Relaxed structures from a DFT study of the reaction H2* + O* → OH* + H* on Mo(110) precovered with 8.0 O per nm²

They can include metastable forms and reference structures, such as a clean host or a free molecule. Learned potentials proposed many of the starting structures, and made any amorphous part.

A slab (Mo64O9), relaxed in rev-vdW-DF2 with the first 32 atoms held:
73
Lattice="10.9074 0 0 -3.6358 10.2836 0 0 0 22.5" pbc="T T F"
Mo 0 0 6
Mo 2.727 0 6
Mo 5.454 0 6
Mo 8.181 0 6
Mo -0.909 2.571 6
Mo 1.818 2.571 6
Mo 4.545 2.571 6
Mo 7.272 2.571 6
Mo -1.818 5.142 6
Mo 0.909 5.142 6
Mo 3.636 5.142 6
Mo 6.363 5.142 6
Mo -2.727 7.713 6
Mo 0 7.713 6
Mo 2.727 7.713 6
Mo 5.454 7.713 6
Mo 0.909 1.285 8.226
Mo 3.636 1.285 8.226
Mo 6.363 1.285 8.226
Mo 9.089 1.285 8.226
Mo 0 3.856 8.226
Mo 2.727 3.856 8.226
Mo 5.454 3.856 8.226
Mo 8.181 3.856 8.226
Mo -0.909 6.427 8.226
Mo 1.818 6.427 8.226
Mo 4.545 6.427 8.226
Mo 7.272 6.427 8.226
Mo -1.818 8.998 8.226
Mo 0.909 8.998 8.226
Mo 3.636 8.998 8.226
Mo 6.363 8.998 8.226
Mo 5.444 0.024 10.417
Mo 4.526 2.584 10.434
Mo 7.245 2.572 10.417
Mo 8.151 7.734 10.441
Mo 0.008 0.005 10.481
Mo 2.721 0.025 10.498
Mo 1.827 2.567 10.469
Mo 9.994 2.554 10.46
Mo 0.903 5.146 10.49
Mo 3.643 5.135 10.469
Mo 6.337 5.139 10.498
Mo 9.068 5.152 10.489
Mo -0.017 7.73 10.489
Mo 2.741 7.723 10.46
Mo 5.452 7.703 10.481
Mo 4.554 10.277 10.477
Mo 6.345 1.298 12.553
Mo 8.979 1.356 12.594
Mo 3.532 9.079 12.593
Mo 3.663 1.24 12.681
Mo 2.78 3.818 12.721
Mo 5.505 3.845 12.681
Mo 0.033 3.881 12.667
Mo 8.244 3.859 12.679
Mo 1.806 6.388 12.667
Mo -1.083 6.55 12.711
Mo 7.254 6.494 12.668
Mo 0.927 8.937 12.679
Mo -1.887 8.993 12.668
Mo 6.355 9.004 12.707
Mo 0.812 1.458 12.832
Mo 4.35 6.46 12.833
O 10.322 0.435 13.84
O -1.304 4.838 13.844
O 6.882 4.903 13.811
O 0.458 7.329 13.844
O 4.848 8.119 13.839
O -0.51 9.873 13.812
O 2.333 2.163 13.904
O 1.421 4.78 13.866
O 4.192 4.792 13.904
